Relaxed structures from a DFT study of the reaction SiH2Cl* → SiH2* + Cl* (further dissociation; following SiH2Cl2 → SiH2Cl* + Cl*; the grafted Si is bonded to three Ru of the surface) on bare Ru(0001)

They can include metastable forms and reference structures, such as a clean host or a free molecule. Learned potentials proposed many of the starting structures, and made any amorphous part.

A slab (Cl2H2Ru64Si), relaxed in r2SCAN+rVV10 with the first 32 atoms held:
69
Lattice="10.788 0 0 -5.394 9.3427 0 0 0 22.5" pbc="T T F"
Ru 0 1.557 6
Ru 2.697 1.557 6
Ru 5.394 1.557 6
Ru 8.091 1.557 6
Ru -1.348 3.893 6
Ru 1.349 3.893 6
Ru 4.046 3.893 6
Ru 6.743 3.893 6
Ru -2.697 6.229 6
Ru 0 6.229 6
Ru 2.697 6.229 6
Ru 5.394 6.229 6
Ru -4.045 8.564 6
Ru -1.348 8.564 6
Ru 1.349 8.564 6
Ru 4.046 8.564 6
Ru 1.349 0.779 8.126
Ru 4.045 0.779 8.126
Ru 6.743 0.779 8.126
Ru 9.44 0.779 8.126
Ru 0 3.114 8.126
Ru 2.697 3.114 8.126
Ru 5.394 3.114 8.126
Ru 8.091 3.114 8.126
Ru -1.348 5.45 8.126
Ru 1.349 5.45 8.126
Ru 4.046 5.45 8.126
Ru 6.743 5.45 8.126
Ru -2.697 7.786 8.126
Ru 0 7.786 8.126
Ru 2.697 7.786 8.126
Ru 5.394 7.786 8.126
Ru -0.002 1.541 10.221
Ru 5.393 1.566 10.247
Ru -1.358 3.888 10.24
Ru 1.354 3.888 10.241
Ru -2.708 6.238 10.237
Ru 2.705 6.239 10.237
Ru 2.687 1.568 10.262
Ru 8.096 1.567 10.26
Ru 4.038 3.893 10.255
Ru 6.746 3.894 10.255
Ru -0.002 6.228 10.255
Ru 5.392 6.225 10.264
Ru -4.041 8.565 10.259
Ru -1.357 8.561 10.251
Ru 1.353 8.562 10.251
Ru 4.037 8.566 10.259
Ru 1.338 0.785 12.293
Ru 4.038 0.789 12.312
Ru 6.743 0.788 12.313
Ru 9.444 0.785 12.291
Ru -0.005 3.077 12.33
Ru 2.707 3.113 12.309
Ru 8.074 3.113 12.309
Ru 5.39 3.156 12.299
Ru 4.062 5.451 12.298
Ru 6.72 5.451 12.3
Ru -2.747 7.793 12.301
Ru -0.005 7.829 12.296
Ru 2.743 7.792 12.3
Ru 5.39 7.791 12.302
Ru -1.4 5.477 12.38
Ru 1.392 5.478 12.379
H -1.449 5.727 14.039
H 1.447 5.731 14.038
Si 0.002 4.592 14.086
Cl 5.397 0.002 14.24
Cl 0.007 4.522 16.126

A slab (Cl2H2Ru64Si), relaxed in r2SCAN+rVV10 with the first 32 atoms held:
69
Lattice="10.788 0 0 -5.394 9.3427 0 0 0 22.5" pbc="T T F"
Ru 0 1.557 6
Ru 2.697 1.557 6
Ru 5.394 1.557 6
Ru 8.091 1.557 6
Ru -1.348 3.893 6
Ru 1.349 3.893 6
Ru 4.046 3.893 6
Ru 6.743 3.893 6
Ru -2.697 6.229 6
Ru 0 6.229 6
Ru 2.697 6.229 6
Ru 5.394 6.229 6
Ru -4.045 8.564 6
Ru -1.348 8.564 6
Ru 1.349 8.564 6
Ru 4.046 8.564 6
Ru 1.349 0.779 8.126
Ru 4.045 0.779 8.126
Ru 6.743 0.779 8.126
Ru 9.44 0.779 8.126
Ru 0 3.114 8.126
Ru 2.697 3.114 8.126
Ru 5.394 3.114 8.126
Ru 8.091 3.114 8.126
Ru -1.348 5.45 8.126
Ru 1.349 5.45 8.126
Ru 4.046 5.45 8.126
Ru 6.743 5.45 8.126
Ru -2.697 7.786 8.126
Ru 0 7.786 8.126
Ru 2.697 7.786 8.126
Ru 5.394 7.786 8.126
Ru -0.003 1.544 10.218
Ru -1.355 3.884 10.235
Ru 1.351 3.888 10.237
Ru -2.714 6.234 10.249
Ru 2.707 6.239 10.235
Ru -1.35 8.566 10.236
Ru 2.693 1.571 10.26
Ru 5.388 1.567 10.253
Ru 8.091 1.563 10.261
Ru 4.036 3.899 10.25
Ru 6.743 3.898 10.258
Ru 0.003 6.239 10.251
Ru 5.39 6.225 10.266
Ru -4.048 8.559 10.259
Ru 1.35 8.559 10.254
Ru 4.037 8.564 10.263
Ru 1.313 0.804 12.282
Ru 4.032 0.8 12.316
Ru 6.773 0.802 12.287
Ru 9.428 0.783 12.296
Ru 0.001 3.074 12.329
Ru 2.709 3.118 12.307
Ru 5.39 3.136 12.299
Ru 8.063 3.095 12.306
Ru 4.059 5.449 12.302
Ru 6.707 5.446 12.301
Ru -2.709 7.799 12.322
Ru -0.017 7.828 12.314
Ru 2.717 7.81 12.3
Ru 5.377 7.789 12.3
Ru -1.399 5.448 12.359
Ru 1.387 5.485 12.381
H -1.48 5.561 14.042
H 1.433 5.755 14.036
Si 0.019 4.578 14.088
Cl -1.354 8.637 14.245
Cl 0.035 4.506 16.129

A slab (Cl2H2Ru64Si), relaxed in r2SCAN+rVV10 with the first 32 atoms held:
69
Lattice="10.788 0 0 -5.394 9.3427 0 0 0 22.5" pbc="T T F"
Ru 0 1.557 6
Ru 2.697 1.557 6
Ru 5.394 1.557 6
Ru 8.091 1.557 6
Ru -1.348 3.893 6
Ru 1.348 3.893 6
Ru 4.045 3.893 6
Ru 6.743 3.893 6
Ru -2.697 6.228 6
Ru 0 6.228 6
Ru 2.697 6.228 6
Ru 5.394 6.228 6
Ru -4.045 8.564 6
Ru -1.348 8.564 6
Ru 1.348 8.564 6
Ru 4.045 8.564 6
Ru 1.348 0.779 8.126
Ru 4.045 0.779 8.126
Ru 6.743 0.779 8.126
Ru 9.44 0.779 8.126
Ru 0 3.114 8.126
Ru 2.697 3.114 8.126
Ru 5.394 3.114 8.126
Ru 8.091 3.114 8.126
Ru -1.348 5.45 8.126
Ru 1.348 5.45 8.126
Ru 4.045 5.45 8.126
Ru 6.743 5.45 8.126
Ru -2.697 7.786 8.126
Ru 0 7.786 8.126
Ru 2.697 7.786 8.126
Ru 5.394 7.786 8.126
Ru 5.395 1.557 10.248
Ru 8.096 1.553 10.237
Ru -1.354 3.881 10.23
Ru 4.042 3.898 10.25
Ru 6.746 3.901 10.24
Ru -2.706 6.236 10.248
Ru -0.003 6.228 10.247
Ru -0.008 1.559 10.253
Ru 2.697 1.566 10.26
Ru 1.345 3.893 10.259
Ru 2.706 6.231 10.253
Ru 5.385 6.235 10.262
Ru -4.045 8.56 10.258
Ru -1.355 8.566 10.253
Ru 1.341 8.569 10.255
Ru 4.051 8.562 10.258
Ru 1.345 0.765 12.315
Ru 4.046 0.79 12.297
Ru 6.743 0.824 12.292
Ru 9.431 0.768 12.299
Ru 2.723 3.114 12.318
Ru 5.396 3.117 12.299
Ru 8.015 3.073 12.347
Ru 4.073 5.426 12.295
Ru 1.375 5.478 12.308
Ru 6.708 5.46 12.299
Ru -2.72 7.811 12.298
Ru 0.013 7.804 12.313
Ru 2.692 7.795 12.309
Ru 5.41 7.795 12.298
Ru 0.049 3.085 12.387
Ru -1.375 5.522 12.369
H 1.319 2.356 13.44
Si -1.395 3.89 14.049
H -1.453 5.778 14.008
Cl 1.399 7.035 14.243
Cl -1.354 3.86 16.09

A slab (Cl2H2Ru64Si), relaxed in r2SCAN+rVV10 with the first 32 atoms held:
69
Lattice="10.788 0 0 -5.394 9.3427 0 0 0 22.5" pbc="T T F"
Ru 0 1.557 6
Ru 2.697 1.557 6
Ru 5.394 1.557 6
Ru 8.091 1.557 6
Ru -1.348 3.893 6
Ru 1.349 3.893 6
Ru 4.046 3.893 6
Ru 6.743 3.893 6
Ru -2.697 6.229 6
Ru 0 6.229 6
Ru 2.697 6.229 6
Ru 5.394 6.229 6
Ru -4.045 8.564 6
Ru -1.348 8.564 6
Ru 1.349 8.564 6
Ru 4.046 8.564 6
Ru 1.349 0.779 8.126
Ru 4.045 0.779 8.126
Ru 6.743 0.779 8.126
Ru 9.44 0.779 8.126
Ru 0 3.114 8.126
Ru 2.697 3.114 8.126
Ru 5.394 3.114 8.126
Ru 8.091 3.114 8.126
Ru -1.348 5.45 8.126
Ru 1.349 5.45 8.126
Ru 4.046 5.45 8.126
Ru 6.743 5.45 8.126
Ru -2.697 7.786 8.126
Ru 0 7.786 8.126
Ru 2.697 7.786 8.126
Ru 5.394 7.786 8.126
Ru 2.698 1.554 10.249
Ru 1.343 3.898 10.25
Ru 6.748 3.896 10.236
Ru -2.719 6.219 10.219
Ru 5.397 6.237 10.236
Ru -4.055 8.565 10.25
Ru 1.354 8.571 10.235
Ru 0.004 1.563 10.27
Ru 5.389 1.564 10.267
Ru 8.087 1.559 10.264
Ru -1.355 3.889 10.251
Ru 4.048 3.897 10.255
Ru -0.009 6.233 10.252
Ru 2.698 6.227 10.267
Ru -1.352 8.559 10.253
Ru 4.043 8.563 10.264
Ru 1.334 0.8 12.301
Ru 4.028 0.817 12.293
Ru 6.743 0.791 12.322
Ru 9.473 0.802 12.293
Ru 0.006 3.098 12.302
Ru 2.697 3.118 12.298
Ru 5.398 3.137 12.298
Ru 8.088 3.104 12.301
Ru 1.37 5.422 12.292
Ru 4.062 5.449 12.298
Ru 0.041 7.813 12.3
Ru 2.704 7.785 12.322
Ru 5.382 7.792 12.302
Ru -1.272 5.409 12.386
Ru 6.665 5.409 12.359
Ru -2.699 7.881 12.389
H -0.877 5.341 13.98
Si -2.721 6.219 14.034
H -2.553 8.278 13.976
Cl 1.358 8.576 14.251
Cl -2.708 6.231 16.073

A slab (Cl2H2Ru64Si), relaxed in r2SCAN+rVV10 with the first 32 atoms held:
69
Lattice="10.788 0 0 -5.394 9.3427 0 0 0 22.5" pbc="T T F"
Ru 0 1.557 6
Ru 2.697 1.557 6
Ru 5.394 1.557 6
Ru 8.091 1.557 6
Ru -1.348 3.893 6
Ru 1.349 3.893 6
Ru 4.046 3.893 6
Ru 6.743 3.893 6
Ru -2.697 6.229 6
Ru 0 6.229 6
Ru 2.697 6.229 6
Ru 5.394 6.229 6
Ru -4.045 8.564 6
Ru -1.348 8.564 6
Ru 1.349 8.564 6
Ru 4.046 8.564 6
Ru 1.349 0.779 8.126
Ru 4.045 0.779 8.126
Ru 6.743 0.779 8.126
Ru 9.44 0.779 8.126
Ru 0 3.114 8.126
Ru 2.697 3.114 8.126
Ru 5.394 3.114 8.126
Ru 8.091 3.114 8.126
Ru -1.348 5.45 8.126
Ru 1.349 5.45 8.126
Ru 4.046 5.45 8.126
Ru 6.743 5.45 8.126
Ru -2.697 7.786 8.126
Ru 0 7.786 8.126
Ru 2.697 7.786 8.126
Ru 5.394 7.786 8.126
Ru 0.001 1.562 10.242
Ru 8.087 1.566 10.249
Ru 4.055 3.894 10.244
Ru 6.735 3.887 10.243
Ru -2.703 6.232 10.24
Ru 0.002 6.229 10.241
Ru 2.692 6.233 10.244
Ru 4.048 8.555 10.245
Ru 2.694 1.55 10.259
Ru 5.389 1.556 10.252
Ru -1.357 3.881 10.251
Ru 1.338 3.899 10.256
Ru 5.393 6.234 10.26
Ru -4.046 8.564 10.27
Ru -1.343 8.578 10.26
Ru 1.34 8.573 10.254
Ru 1.336 0.785 12.319
Ru 4.026 0.841 12.314
Ru 6.749 0.795 12.305
Ru 9.437 0.771 12.312
Ru -0.002 3.111 12.312
Ru 2.71 3.121 12.328
Ru 5.379 3.101 12.294
Ru 8.081 3.144 12.294
Ru 1.369 5.435 12.318
Ru 3.958 5.404 12.33
Ru 6.809 5.38 12.332
Ru -1.362 5.453 12.305
Ru -2.678 7.789 12.334
Ru -0.011 7.753 12.298
Ru 2.679 7.8 12.3
Ru 5.401 7.864 12.349
H 2.674 0.088 13.373
H 1.332 3.875 13.396
Si 5.395 6.182 14
Cl 8.062 0.03 14.234
Cl -1.222 6.928 14.257

A slab (Cl2H2Ru64Si), relaxed in r2SCAN+rVV10 with the first 32 atoms held:
69
Lattice="10.788 0 0 -5.394 9.3427 0 0 0 22.5" pbc="T T F"
Ru 0 1.557 6
Ru 2.697 1.557 6
Ru 5.394 1.557 6
Ru 8.091 1.557 6
Ru -1.348 3.893 6
Ru 1.349 3.893 6
Ru 4.046 3.893 6
Ru 6.743 3.893 6
Ru -2.697 6.229 6
Ru 0 6.229 6
Ru 2.697 6.229 6
Ru 5.394 6.229 6
Ru -4.045 8.564 6
Ru -1.348 8.564 6
Ru 1.349 8.564 6
Ru 4.046 8.564 6
Ru 1.349 0.779 8.126
Ru 4.045 0.779 8.126
Ru 6.743 0.779 8.126
Ru 9.44 0.779 8.126
Ru 0 3.114 8.126
Ru 2.697 3.114 8.126
Ru 5.394 3.114 8.126
Ru 8.091 3.114 8.126
Ru -1.348 5.45 8.126
Ru 1.349 5.45 8.126
Ru 4.046 5.45 8.126
Ru 6.743 5.45 8.126
Ru -2.697 7.786 8.126
Ru 0 7.786 8.126
Ru 2.697 7.786 8.126
Ru 5.394 7.786 8.126
Ru -0.01 1.554 10.24
Ru 4.048 3.896 10.226
Ru 6.75 3.887 10.243
Ru -2.706 6.226 10.245
Ru 5.39 6.243 10.243
Ru 1.353 8.569 10.234
Ru 2.688 1.554 10.254
Ru 5.401 1.567 10.259
Ru 8.089 1.556 10.262
Ru -1.356 3.891 10.266
Ru 1.338 3.891 10.255
Ru -0.011 6.231 10.259
Ru 2.706 6.236 10.259
Ru -4.053 8.562 10.267
Ru -1.355 8.558 10.26
Ru 4.04 8.566 10.261
Ru 1.321 0.784 12.317
Ru 4.023 0.776 12.286
Ru 6.748 0.77 12.315
Ru 9.473 0.801 12.292
Ru -0.013 3.094 12.317
Ru 2.7 3.119 12.302
Ru 5.383 3.14 12.321
Ru 8.086 3.09 12.297
Ru 1.33 5.44 12.287
Ru 4.058 5.434 12.319
Ru 6.677 5.417 12.32
Ru 0.029 7.807 12.302
Ru 2.688 7.801 12.317
Ru 5.368 7.799 12.298
Ru -1.284 5.409 12.371
Ru -2.703 7.869 12.372
H 2.685 0.017 13.437
H 0.006 4.655 13.436
Si -2.761 6.195 14.025
Cl 4.008 3.883 14.25
Cl 1.359 8.577 14.254

A slab (Cl2H2Ru64Si), relaxed in r2SCAN+rVV10 with the first 32 atoms held:
69
Lattice="10.788 0 0 -5.394 9.3427 0 0 0 22.5" pbc="T T F"
Ru 0 1.557 6
Ru 2.697 1.557 6
Ru 5.394 1.557 6
Ru 8.091 1.557 6
Ru -1.348 3.893 6
Ru 1.349 3.893 6
Ru 4.046 3.893 6
Ru 6.743 3.893 6
Ru -2.697 6.229 6
Ru 0 6.229 6
Ru 2.697 6.229 6
Ru 5.394 6.229 6
Ru -4.045 8.564 6
Ru -1.348 8.564 6
Ru 1.349 8.564 6
Ru 4.046 8.564 6
Ru 1.349 0.779 8.126
Ru 4.045 0.779 8.126
Ru 6.743 0.779 8.126
Ru 9.44 0.779 8.126
Ru 0 3.114 8.126
Ru 2.697 3.114 8.126
Ru 5.394 3.114 8.126
Ru 8.091 3.114 8.126
Ru -1.348 5.45 8.126
Ru 1.349 5.45 8.126
Ru 4.046 5.45 8.126
Ru 6.743 5.45 8.126
Ru -2.697 7.786 8.126
Ru 0 7.786 8.126
Ru 2.697 7.786 8.126
Ru 5.394 7.786 8.126
Ru -0.006 1.556 10.233
Ru 2.698 1.555 10.247
Ru -1.363 3.892 10.25
Ru 1.344 3.9 10.247
Ru 4.042 3.893 10.238
Ru -4.055 8.556 10.249
Ru 1.356 8.571 10.236
Ru 5.399 1.558 10.255
Ru 8.086 1.561 10.257
Ru 6.752 3.899 10.261
Ru -2.706 6.226 10.264
Ru -0.008 6.23 10.259
Ru 2.698 6.238 10.256
Ru 5.402 6.239 10.261
Ru -1.356 8.562 10.26
Ru 4.044 8.561 10.257
Ru 1.332 0.796 12.312
Ru 4.018 0.81 12.298
Ru 6.749 0.774 12.312
Ru 9.473 0.801 12.284
Ru 0.002 3.097 12.312
Ru 2.669 3.102 12.281
Ru 5.378 3.122 12.299
Ru 8.115 3.079 12.299
Ru 1.358 5.418 12.298
Ru 4.041 5.437 12.297
Ru 0.026 7.805 12.309
Ru 2.692 7.799 12.315
Ru 5.374 7.828 12.3
Ru -1.271 5.396 12.367
Ru 6.684 5.421 12.414
Ru -2.71 7.887 12.37
H 2.699 0.052 13.435
H 0.043 4.649 13.434
Si -2.553 6.313 14.054
Cl 1.363 8.58 14.249
Cl 5.244 4.585 14.256

A slab (Cl2H2Ru64Si), relaxed in r2SCAN+rVV10 with the first 32 atoms held:
69
Lattice="10.788 0 0 -5.394 9.3427 0 0 0 22.5" pbc="T T F"
Ru 0 1.557 6
Ru 2.697 1.557 6
Ru 5.394 1.557 6
Ru 8.091 1.557 6
Ru -1.348 3.893 6
Ru 1.348 3.893 6
Ru 4.045 3.893 6
Ru 6.743 3.893 6
Ru -2.697 6.228 6
Ru 0 6.228 6
Ru 2.697 6.228 6
Ru 5.394 6.228 6
Ru -4.045 8.564 6
Ru -1.348 8.564 6
Ru 1.348 8.564 6
Ru 4.045 8.564 6
Ru 1.348 0.779 8.126
Ru 4.045 0.779 8.126
Ru 6.743 0.779 8.126
Ru 9.44 0.779 8.126
Ru 0 3.114 8.126
Ru 2.697 3.114 8.126
Ru 5.394 3.114 8.126
Ru 8.091 3.114 8.126
Ru -1.348 5.45 8.126
Ru 1.348 5.45 8.126
Ru 4.045 5.45 8.126
Ru 6.743 5.45 8.126
Ru -2.697 7.786 8.126
Ru 0 7.786 8.126
Ru 2.697 7.786 8.126
Ru 5.394 7.786 8.126
Ru 5.404 1.562 10.241
Ru 8.086 1.562 10.248
Ru -1.36 3.898 10.243
Ru 4.046 3.905 10.241
Ru -2.705 6.226 10.243
Ru 1.35 8.557 10.232
Ru -0.008 1.56 10.263
Ru 2.693 1.562 10.266
Ru 1.348 3.889 10.255
Ru 6.743 3.897 10.254
Ru 0 6.239 10.25
Ru 2.703 6.234 10.272
Ru 5.389 6.219 10.25
Ru -4.042 8.558 10.253
Ru -1.359 8.562 10.253
Ru 4.046 8.566 10.255
Ru 1.34 0.756 12.339
Ru 4.036 0.802 12.307
Ru 6.746 0.755 12.308
Ru 9.45 0.79 12.295
Ru 8.152 3.048 12.341
Ru 2.74 3.116 12.32
Ru 5.286 3.06 12.332
Ru 1.344 5.433 12.297
Ru -1.331 5.466 12.293
Ru 4.045 5.452 12.3
Ru 6.734 5.565 12.347
Ru -2.72 7.778 12.319
Ru 0.009 7.811 12.297
Ru 2.703 7.794 12.319
Ru 5.392 7.778 12.297
Ru -0.03 3.129 12.357
H 1.347 2.293 13.343
H -2.701 9.314 13.39
Si 6.702 3.892 13.988
Cl 1.343 8.536 14.247
Cl -0.017 4.791 14.253
